Relaxed structures from a DFT study of acetic acid adsorbed on bare α-Al2O3(0001)

They can include metastable forms and reference structures, such as a clean host or a free molecule. Learned potentials proposed many of the starting structures, and made any amorphous part.

A slab (56 Al, 2 C, 4 H and 86 O atoms), relaxed in r2SCAN+rVV10 with the first 35 atoms held:
148
Lattice="12.5758 0 0 -6.2879 10.891 0 0 0 28" pbc="T T F"
Al 0.001 0 5
Al 8.085 1.556 5
Al 3.594 3.112 5
Al -0.897 4.668 5
Al 7.187 6.224 5
Al 2.696 7.78 5
Al -1.796 9.335 5
O 11.002 0.59 5.137
O 1.299 1.069 5.137
O 3.871 1.453 5.137
O 6.511 2.146 5.137
O 9.383 2.625 5.137
O -0.621 3.009 5.137
O 2.019 3.702 5.137
O 4.892 4.181 5.137
O 7.464 4.565 5.137
O -2.472 5.258 5.137
O 0.401 5.737 5.137
O 2.972 6.121 5.137
O 5.612 6.814 5.137
O -4.091 7.293 5.137
O -1.519 7.677 5.137
O 1.121 8.369 5.137
O 3.994 8.848 5.137
O 6.565 9.233 5.137
O -3.37 9.925 5.137
O -0.498 10.404 5.137
O 2.074 10.789 5.137
Al 5.391 1.038 6.002
Al 0.899 2.594 6.002
Al 8.984 4.149 6.002
Al 4.492 5.705 6.002
Al 0.001 7.261 6.002
Al -4.49 8.817 6.002
Al 3.594 10.373 6.002
Al 2.694 0.521 6.285
Al 10.782 2.074 6.285
Al 6.288 3.631 6.284
Al 1.797 5.184 6.284
Al -2.695 6.742 6.283
Al 5.392 8.299 6.284
Al 0.9 9.855 6.283
O 4.277 0.063 7.281
O 6.792 0.561 7.281
O 9.591 0.933 7.283
O -0.217 1.618 7.278
O 2.301 2.117 7.277
O 5.102 2.493 7.283
O 7.868 3.173 7.283
O 10.378 3.673 7.275
O 0.61 4.052 7.281
O 3.384 4.734 7.277
O 5.896 5.229 7.283
O 8.695 5.602 7.281
O -1.112 6.284 7.283
O 1.404 6.787 7.285
O 4.206 7.158 7.283
O 6.974 7.839 7.282
O -3.082 8.337 7.288
O -0.288 8.712 7.285
O 2.476 9.394 7.288
O 4.995 9.895 7.283
O -4.776 10.262 7.277
Al 0.007 0.002 8.176
Al 8.083 1.556 8.179
Al 3.587 3.116 8.177
Al -0.904 4.658 8.174
Al 7.19 6.223 8.179
Al 2.703 7.777 8.183
Al -1.796 9.344 8.183
Al 5.386 1.044 8.582
Al 0.899 2.592 8.611
Al 8.982 4.146 8.58
Al 4.496 5.704 8.577
Al 0 7.258 8.555
Al -4.49 8.817 8.583
Al 3.596 10.375 8.583
O -0.629 3.229 9.45
O 8.374 0.104 9.482
O 11.173 0.476 9.479
O 1.114 0.955 9.452
O 3.882 1.662 9.478
O 6.681 2.033 9.48
O 9.2 2.536 9.488
O 2.212 3.601 9.45
O 4.708 4.099 9.491
O 7.479 4.77 9.482
O -2.307 5.139 9.482
O 0.216 5.665 9.49
O 2.993 6.324 9.486
O 5.783 6.698 9.484
O 8.303 7.199 9.482
O -1.485 7.869 9.504
O 1.274 8.241 9.504
O 3.803 8.755 9.481
O 6.58 9.433 9.481
O -3.195 9.807 9.484
O -0.686 10.318 9.477
Al 2.677 0.54 10.482
Al 10.806 2.076 10.485
Al 6.283 3.628 10.479
Al 1.796 5.157 10.474
Al -2.696 6.731 10.488
Al 5.396 8.306 10.479
Al 0.896 9.867 10.486
Al 0.01 0.024 10.759
Al 8.092 1.559 10.76
Al 3.566 3.103 10.762
Al -0.885 4.641 10.754
Al 7.189 6.223 10.762
Al 2.701 7.774 10.772
Al -1.805 9.351 10.769
Al -0.004 7.268 11.508
O 6.966 0.457 11.626
O 9.611 1.145 11.627
O -0.376 1.546 11.604
O 2.438 2.01 11.6
O 5.101 2.701 11.623
O 7.681 3.078 11.625
O -2.011 3.557 11.642
O 0.634 4.208 11.577
O 3.187 4.631 11.645
O 6.074 5.112 11.625
O 8.706 5.807 11.629
O -1.291 6.173 11.621
O 1.575 6.657 11.623
O 4.221 7.365 11.627
O 6.787 7.746 11.625
O -2.915 8.225 11.624
O -0.278 8.934 11.615
O 2.3 9.306 11.622
O 5.177 9.79 11.62
O -4.768 10.478 11.629
O -2.205 10.871 11.629
Al 5.387 1.044 11.738
Al 8.984 4.145 11.712
Al 4.496 5.7 11.688
Al -4.491 8.818 11.732
Al 3.6 10.376 11.737
Al 0.898 2.587 12.089
H 1.393 5.351 13.647
H -0.304 5.136 13.896
O 0.927 2.678 13.955
C 0.662 5.045 14.403
C 0.881 3.63 14.746
H 0.703 5.669 15.29
O 1.038 3.377 16.032
H 1.178 2.422 16.131

A slab (56 Al, 2 C, 4 H and 86 O atoms), relaxed in r2SCAN+rVV10 with the first 35 atoms held:
148
Lattice="12.5758 0 0 -6.2879 10.891 0 0 0 28" pbc="T T F"
Al 0.001 0 5
Al 8.085 1.556 5
Al 3.594 3.112 5
Al -0.897 4.668 5
Al 7.187 6.224 5
Al 2.696 7.78 5
Al -1.796 9.335 5
O 11.002 0.59 5.137
O 1.299 1.069 5.137
O 3.871 1.453 5.137
O 6.511 2.146 5.137
O 9.383 2.625 5.137
O -0.621 3.009 5.137
O 2.019 3.702 5.137
O 4.892 4.181 5.137
O 7.464 4.565 5.137
O -2.472 5.258 5.137
O 0.401 5.737 5.137
O 2.972 6.121 5.137
O 5.612 6.814 5.137
O -4.091 7.293 5.137
O -1.519 7.677 5.137
O 1.121 8.369 5.137
O 3.994 8.848 5.137
O 6.565 9.233 5.137
O -3.37 9.925 5.137
O -0.498 10.404 5.137
O 2.074 10.789 5.137
Al 5.391 1.038 6.002
Al 0.899 2.594 6.002
Al 8.984 4.149 6.002
Al 4.492 5.705 6.002
Al 0.001 7.261 6.002
Al -4.49 8.817 6.002
Al 3.594 10.373 6.002
Al 2.698 0.522 6.285
Al 10.784 2.08 6.281
Al 6.287 3.633 6.286
Al 1.795 5.182 6.287
Al -2.693 6.742 6.286
Al 5.393 8.295 6.283
Al 0.894 9.854 6.283
O 4.285 0.061 7.281
O 6.806 0.558 7.293
O 9.586 0.933 7.281
O -0.227 1.608 7.284
O 2.302 2.116 7.277
O 5.106 2.49 7.284
O 7.866 3.18 7.279
O 10.378 3.675 7.274
O 0.609 4.043 7.277
O 3.384 4.74 7.28
O 5.893 5.238 7.284
O 8.693 5.605 7.283
O -1.114 6.282 7.286
O 1.399 6.778 7.281
O 4.2 7.177 7.301
O 6.971 7.843 7.281
O -3.086 8.338 7.281
O -0.284 8.711 7.279
O 2.486 9.391 7.288
O 4.996 9.899 7.279
O -4.772 10.26 7.271
Al 8.084 1.581 8.187
Al 3.592 3.118 8.179
Al -0.899 4.658 8.182
Al 7.187 6.231 8.181
Al 2.67 7.763 8.192
Al -1.792 9.332 8.178
Al -6.264 10.883 8.169
Al 3.595 10.375 8.5
Al 5.39 1.034 8.59
Al 0.899 2.597 8.617
Al 8.983 4.16 8.581
Al 4.494 5.712 8.593
Al -0.004 7.247 8.591
Al -4.482 8.817 8.587
O 1.107 0.949 9.436
O -0.635 3.227 9.447
O 8.428 0.073 9.526
O 11.119 0.44 9.512
O 3.883 1.661 9.477
O 6.696 2.024 9.48
O 9.192 2.543 9.472
O 2.212 3.602 9.454
O 4.713 4.095 9.481
O 7.475 4.775 9.485
O -2.307 5.142 9.489
O 0.219 5.633 9.487
O 2.992 6.351 9.492
O 5.788 6.714 9.491
O 8.301 7.203 9.484
O -1.506 7.879 9.479
O 1.295 8.243 9.473
O 6.578 9.437 9.475
O -3.189 9.812 9.475
O -0.673 10.304 9.481
O 3.823 8.846 9.56
Al 2.687 0.542 10.48
Al 10.797 2.098 10.477
Al 6.278 3.634 10.48
Al 1.786 5.153 10.5
Al -2.682 6.736 10.478
Al 5.42 8.305 10.52
Al 0.885 9.833 10.511
Al 0.031 0.025 10.748
Al 8.084 1.569 10.787
Al 3.564 3.107 10.764
Al -0.866 4.639 10.775
Al 7.19 6.23 10.764
Al 2.679 7.763 10.802
Al -1.798 9.339 10.756
Al 3.591 10.357 11.163
O -0.363 1.565 11.537
O 6.951 0.455 11.622
O 9.624 1.125 11.581
O 2.438 2.013 11.608
O 5.104 2.701 11.62
O 7.683 3.091 11.634
O -2.018 3.557 11.642
O 0.64 4.198 11.624
O 3.197 4.638 11.63
O 6.072 5.12 11.629
O 8.708 5.821 11.628
O -1.293 6.171 11.628
O 1.564 6.652 11.645
O 4.225 7.363 11.634
O 6.803 7.755 11.646
O -2.899 8.221 11.627
O -0.287 8.906 11.634
O 2.295 9.311 11.598
O 5.173 9.825 11.645
O -4.751 10.47 11.601
O -2.199 10.861 11.623
Al 8.985 4.163 11.718
Al 5.378 1.044 11.777
Al 4.496 5.703 11.766
Al -0.008 7.248 11.791
Al -4.467 8.819 11.763
Al 0.905 2.577 12.157
H 5.604 10.444 13.448
H 10.227 1.551 13.471
O -0.004 0.108 13.908
O 0.484 2.253 13.95
C -0.381 1.35 14.069
C 10.792 1.643 14.416
H 10.699 2.659 14.79
H 10.398 0.914 15.121

A slab (56 Al, 2 C, 4 H and 86 O atoms), relaxed in r2SCAN+rVV10 with the first 35 atoms held:
148
Lattice="12.5758 0 0 -6.2879 10.891 0 0 0 28" pbc="T T F"
Al 0.001 0 5
Al 8.085 1.556 5
Al 3.594 3.112 5
Al -0.897 4.668 5
Al 7.187 6.224 5
Al 2.696 7.78 5
Al -1.796 9.335 5
O 11.002 0.59 5.137
O 1.299 1.069 5.137
O 3.871 1.453 5.137
O 6.511 2.146 5.137
O 9.383 2.625 5.137
O -0.621 3.009 5.137
O 2.019 3.702 5.137
O 4.892 4.181 5.137
O 7.464 4.565 5.137
O -2.472 5.258 5.137
O 0.401 5.737 5.137
O 2.972 6.121 5.137
O 5.612 6.814 5.137
O -4.091 7.293 5.137
O -1.519 7.677 5.137
O 1.121 8.369 5.137
O 3.994 8.848 5.137
O 6.565 9.233 5.137
O -3.37 9.925 5.137
O -0.498 10.404 5.137
O 2.074 10.789 5.137
Al 5.391 1.038 6.002
Al 0.899 2.594 6.002
Al 8.984 4.149 6.002
Al 4.492 5.705 6.002
Al 0.001 7.261 6.002
Al -4.49 8.817 6.002
Al 3.594 10.373 6.002
Al 2.696 0.52 6.283
Al 10.781 2.075 6.284
Al 6.287 3.631 6.282
Al 1.799 5.187 6.285
Al -2.693 6.743 6.283
Al 5.388 8.298 6.284
Al 0.899 9.853 6.283
O 4.276 0.06 7.282
O 6.793 0.558 7.279
O 9.597 0.934 7.281
O -0.213 1.619 7.283
O 2.302 2.116 7.282
O 5.104 2.486 7.277
O 7.871 3.174 7.284
O 10.385 3.674 7.283
O 0.611 4.046 7.282
O 3.379 4.73 7.28
O 5.894 5.228 7.276
O 8.694 5.601 7.283
O -1.116 6.286 7.283
O 1.396 6.787 7.275
O 4.208 7.159 7.282
O 6.972 7.845 7.28
O -3.09 8.34 7.282
O -0.29 8.714 7.281
O 2.481 9.398 7.281
O 4.997 9.898 7.283
O -4.778 10.27 7.284
Al 0.002 0.002 8.18
Al 8.09 1.55 8.171
Al 3.598 3.113 8.174
Al -0.896 4.67 8.178
Al 7.179 6.226 8.156
Al 2.693 7.776 8.174
Al -1.796 9.332 8.178
Al 5.386 1.028 8.575
Al 0.904 2.597 8.584
Al 8.985 4.15 8.584
Al 4.483 5.713 8.612
Al 0.002 7.263 8.584
Al -4.492 8.822 8.584
Al 3.597 10.368 8.585
O 2.961 6.343 9.449
O 8.377 0.107 9.478
O 11.177 0.477 9.482
O 1.118 0.979 9.481
O 3.892 1.663 9.482
O 6.687 2.025 9.462
O 9.2 2.533 9.479
O -0.607 3.219 9.48
O 2.2 3.593 9.475
O 4.721 4.079 9.459
O 7.457 4.776 9.476
O -2.304 5.144 9.483
O 0.215 5.647 9.482
O 5.802 6.692 9.482
O 8.305 7.2 9.473
O -1.509 7.883 9.481
O 1.289 8.262 9.479
O 3.813 8.756 9.478
O 6.579 9.435 9.488
O -3.197 9.815 9.482
O -0.682 10.311 9.479
Al 6.281 3.603 10.393
Al 2.701 0.532 10.478
Al 10.787 2.077 10.477
Al 1.822 5.198 10.476
Al -2.693 6.742 10.477
Al 5.376 8.279 10.494
Al 0.902 9.853 10.476
Al 7.188 6.251 10.714
Al 8.09 1.563 10.755
Al 3.605 3.151 10.762
Al -0.887 4.671 10.759
Al 2.707 7.77 10.753
Al -1.797 9.339 10.761
Al -6.286 10.888 10.761
O 6.965 0.461 11.618
O 9.605 1.147 11.627
O -0.391 1.528 11.622
O 2.49 2.02 11.623
O 5.134 2.718 11.613
O 7.673 3.114 11.591
O -2.008 3.562 11.629
O 0.633 4.257 11.621
O 3.221 4.675 11.593
O 8.678 5.8 11.617
O -1.302 6.193 11.626
O 1.578 6.677 11.63
O 4.216 7.338 11.602
O 6.789 7.74 11.633
O -2.921 8.226 11.622
O -0.278 8.923 11.626
O 2.298 9.303 11.617
O 5.169 9.782 11.63
O -4.763 10.483 11.628
O -2.192 10.866 11.626
O 6.025 5.138 11.663
Al 5.389 1.051 11.751
Al 0.91 2.598 11.757
Al 8.997 4.15 11.784
Al 0.001 7.263 11.753
Al -4.494 8.822 11.759
Al 3.594 10.375 11.758
Al 4.392 5.754 12.225
H 6.421 4.85 12.571
O 4.637 5.64 13.992
O 6.679 4.725 14.064
C 5.672 5.182 14.625
C 5.579 5.239 16.119
H 4.682 4.712 16.445
H 5.464 6.279 16.427
H 6.463 4.807 16.578

A slab (56 Al, 2 C, 4 H and 86 O atoms), relaxed in r2SCAN+rVV10 with the first 35 atoms held:
148
Lattice="12.5758 0 0 -6.2879 10.891 0 0 0 28" pbc="T T F"
Al 0.001 0 5
Al 8.085 1.556 5
Al 3.594 3.112 5
Al -0.897 4.668 5
Al 7.187 6.224 5
Al 2.696 7.78 5
Al -1.796 9.335 5
O 11.002 0.59 5.137
O 1.299 1.069 5.137
O 3.871 1.453 5.137
O 6.511 2.146 5.137
O 9.383 2.625 5.137
O -0.621 3.009 5.137
O 2.019 3.702 5.137
O 4.892 4.181 5.137
O 7.464 4.565 5.137
O -2.472 5.258 5.137
O 0.401 5.737 5.137
O 2.972 6.121 5.137
O 5.612 6.814 5.137
O -4.091 7.293 5.137
O -1.519 7.677 5.137
O 1.121 8.369 5.137
O 3.994 8.848 5.137
O 6.565 9.233 5.137
O -3.37 9.925 5.137
O -0.498 10.404 5.137
O 2.074 10.789 5.137
Al 5.391 1.038 6.002
Al 0.899 2.594 6.002
Al 8.984 4.149 6.002
Al 4.492 5.705 6.002
Al 0.001 7.261 6.002
Al -4.49 8.817 6.002
Al 3.594 10.373 6.002
Al 2.699 0.526 6.28
Al 10.779 2.08 6.284
Al 6.288 3.63 6.285
Al 1.796 5.185 6.288
Al -2.691 6.736 6.285
Al 5.385 8.296 6.283
Al 0.902 9.853 6.284
O 4.267 0.044 7.295
O 6.79 0.557 7.283
O 9.598 0.929 7.282
O -0.219 1.627 7.27
O 2.3 2.111 7.275
O 5.101 2.484 7.275
O 7.868 3.178 7.283
O 10.375 3.681 7.275
O 0.609 4.048 7.277
O 3.382 4.733 7.274
O 5.89 5.225 7.277
O 8.686 5.62 7.297
O -1.114 6.287 7.279
O 1.404 6.785 7.282
O 4.206 7.158 7.28
O 6.974 7.841 7.291
O -3.087 8.349 7.287
O -0.277 8.711 7.277
O 2.491 9.395 7.283
O 5.018 9.888 7.298
O -4.787 10.261 7.279
Al 0.003 0.04 8.161
Al 8.09 1.558 8.178
Al 3.59 3.116 8.172
Al -0.901 4.666 8.182
Al 7.159 6.21 8.195
Al 2.7 7.773 8.182
Al -1.763 9.316 8.186
Al -4.491 8.818 8.494
Al 5.393 1.037 8.582
Al 0.898 2.61 8.621
Al 8.986 4.154 8.595
Al 4.479 5.698 8.594
Al 0.01 7.248 8.593
Al 3.595 10.362 8.592
O 1.11 0.942 9.441
O -0.636 3.225 9.448
O 2.214 3.602 9.445
O 8.37 0.099 9.477
O 11.191 0.463 9.462
O 3.881 1.658 9.453
O 6.683 2.031 9.474
O 9.2 2.529 9.479
O 4.707 4.081 9.477
O 7.471 4.788 9.483
O -2.302 5.153 9.483
O 0.216 5.637 9.478
O 2.977 6.326 9.485
O 5.779 6.689 9.476
O 8.3 7.277 9.541
O -1.501 7.889 9.467
O 1.299 8.259 9.478
O 3.821 8.747 9.488
O -0.707 10.302 9.483
O 6.674 9.399 9.594
O -3.288 9.788 9.553
Al 2.701 0.589 10.435
Al 10.806 2.089 10.492
Al 6.27 3.62 10.478
Al 1.78 5.154 10.495
Al -2.663 6.723 10.515
Al 5.372 8.272 10.532
Al 0.899 9.847 10.48
Al 12.538 0.052 10.75
Al 8.088 1.553 10.754
Al 3.555 3.11 10.762
Al -0.87 4.637 10.771
Al 7.163 6.197 10.806
Al 2.685 7.766 10.762
Al -1.792 9.325 10.799
Al -4.498 8.753 11.109
O 6.956 0.445 11.617
O 9.61 1.136 11.618
O -0.363 1.559 11.591
O 2.413 2 11.561
O 5.09 2.686 11.615
O 7.677 3.074 11.621
O -2.019 3.555 11.632
O 0.635 4.204 11.603
O 3.185 4.627 11.638
O 6.043 5.092 11.643
O 8.705 5.786 11.621
O -1.281 6.171 11.636
O 1.571 6.662 11.632
O 4.196 7.351 11.649
O 6.78 7.741 11.607
O -2.933 8.218 11.588
O -0.269 8.909 11.638
O 2.295 9.299 11.627
O 5.164 9.8 11.621
O -4.77 10.445 11.643
O -2.214 10.873 11.608
Al 5.381 1.035 11.785
Al 8.982 4.133 11.787
Al 4.475 5.694 11.809
Al 0.003 7.249 11.815
Al 3.587 10.371 11.799
Al 0.9 2.6 12.199
H -4.7 10.769 12.624
O 0.988 2.471 13.983
O 1.571 0.303 14.052
C 1.324 1.386 14.6
C 1.409 1.51 16.094
H 2.167 2.253 16.348
H 1.654 0.555 16.547
H 0.46 1.884 16.479

A slab (56 Al and 84 O atoms), relaxed in r2SCAN+rVV10 with the first 35 atoms held:
140
Lattice="12.5758 0 0 -6.2879 10.891 0 0 0 24" pbc="T T F"
Al 0.001 0 5
Al 8.085 1.556 5
Al 3.594 3.112 5
Al -0.897 4.668 5
Al 7.187 6.224 5
Al 2.696 7.78 5
Al -1.796 9.335 5
O 11.002 0.59 5.137
O 1.299 1.069 5.137
O 3.871 1.453 5.137
O 6.511 2.146 5.137
O 9.383 2.625 5.137
O -0.621 3.009 5.137
O 2.019 3.702 5.137
O 4.892 4.181 5.137
O 7.464 4.565 5.137
O -2.472 5.258 5.137
O 0.401 5.737 5.137
O 2.972 6.121 5.137
O 5.612 6.814 5.137
O -4.091 7.293 5.137
O -1.519 7.677 5.137
O 1.121 8.369 5.137
O 3.994 8.848 5.137
O 6.565 9.233 5.137
O -3.37 9.925 5.137
O -0.498 10.404 5.137
O 2.074 10.789 5.137
Al 5.391 1.038 6.002
Al 0.899 2.594 6.002
Al 8.984 4.149 6.002
Al 4.492 5.705 6.002
Al 0.001 7.261 6.002
Al -4.49 8.817 6.002
Al 3.594 10.373 6.002
Al 2.696 0.519 6.284
Al 10.78 2.075 6.284
Al 6.289 3.631 6.284
Al 1.798 5.187 6.284
Al -2.694 6.742 6.284
Al 5.391 8.298 6.284
Al 0.899 9.854 6.284
O 4.277 0.062 7.281
O 6.792 0.561 7.281
O 9.594 0.934 7.281
O -0.214 1.618 7.281
O 2.301 2.117 7.281
O 5.103 2.49 7.281
O 7.87 3.174 7.281
O 10.385 3.673 7.281
O 0.611 4.046 7.281
O 3.379 4.73 7.281
O 5.894 5.229 7.281
O 8.696 5.601 7.281
O -1.113 6.286 7.281
O 1.402 6.785 7.281
O 4.204 7.157 7.281
O 6.972 7.841 7.281
O -3.089 8.34 7.281
O -0.287 8.713 7.281
O 2.481 9.397 7.281
O 4.995 9.896 7.281
O -4.778 10.269 7.281
Al 0.001 0 8.176
Al 8.085 1.556 8.176
Al 3.594 3.112 8.176
Al -0.897 4.668 8.176
Al 7.187 6.224 8.176
Al 2.696 7.78 8.176
Al -1.796 9.336 8.176
Al 5.391 1.038 8.583
Al 0.899 2.594 8.583
Al 8.984 4.149 8.584
Al 4.492 5.705 8.584
Al 0.001 7.261 8.584
Al -4.491 8.817 8.584
Al 3.594 10.373 8.584
O 8.373 0.104 9.478
O 11.176 0.477 9.478
O 1.115 0.976 9.478
O 3.882 1.66 9.478
O 6.684 2.033 9.478
O 9.199 2.532 9.478
O -0.609 3.216 9.478
O 2.193 3.589 9.478
O 4.708 4.088 9.478
O 7.475 4.772 9.478
O -2.299 5.145 9.478
O 0.216 5.643 9.478
O 2.984 6.328 9.478
O 5.786 6.7 9.478
O 8.301 7.199 9.478
O -1.508 7.884 9.478
O 1.295 8.257 9.478
O 3.809 8.755 9.478
O 6.577 9.44 9.478
O -3.197 9.812 9.478
O -0.682 10.311 9.478
Al 2.696 0.519 10.475
Al 10.781 2.075 10.475
Al 6.289 3.631 10.476
Al 1.798 5.187 10.475
Al -2.694 6.743 10.475
Al 5.39 8.298 10.475
Al 0.899 9.854 10.475
Al 0.001 0 10.757
Al 8.086 1.556 10.757
Al 3.594 3.112 10.757
Al -0.897 4.668 10.757
Al 7.187 6.224 10.757
Al 2.696 7.78 10.757
Al -1.795 9.336 10.757
O 6.965 0.448 11.622
O 9.606 1.141 11.622
O -0.398 1.525 11.622
O 2.474 2.004 11.622
O 5.114 2.696 11.622
O 7.686 3.081 11.622
O -2.017 3.56 11.622
O 0.623 4.252 11.622
O 3.194 4.636 11.622
O 6.067 5.116 11.623
O 8.707 5.808 11.622
O -1.297 6.192 11.622
O 1.576 6.672 11.622
O 4.216 7.364 11.623
O 6.787 7.748 11.622
O -2.915 8.227 11.623
O -0.276 8.919 11.622
O 2.296 9.304 11.623
O 5.169 9.783 11.622
O -4.767 10.475 11.622
O -2.195 10.86 11.622
Al 5.391 1.038 11.762
Al 0.899 2.594 11.762
Al 8.984 4.15 11.762
Al 4.492 5.705 11.762
Al 0.001 7.261 11.764
Al -4.49 8.817 11.762
Al 3.594 10.373 11.762
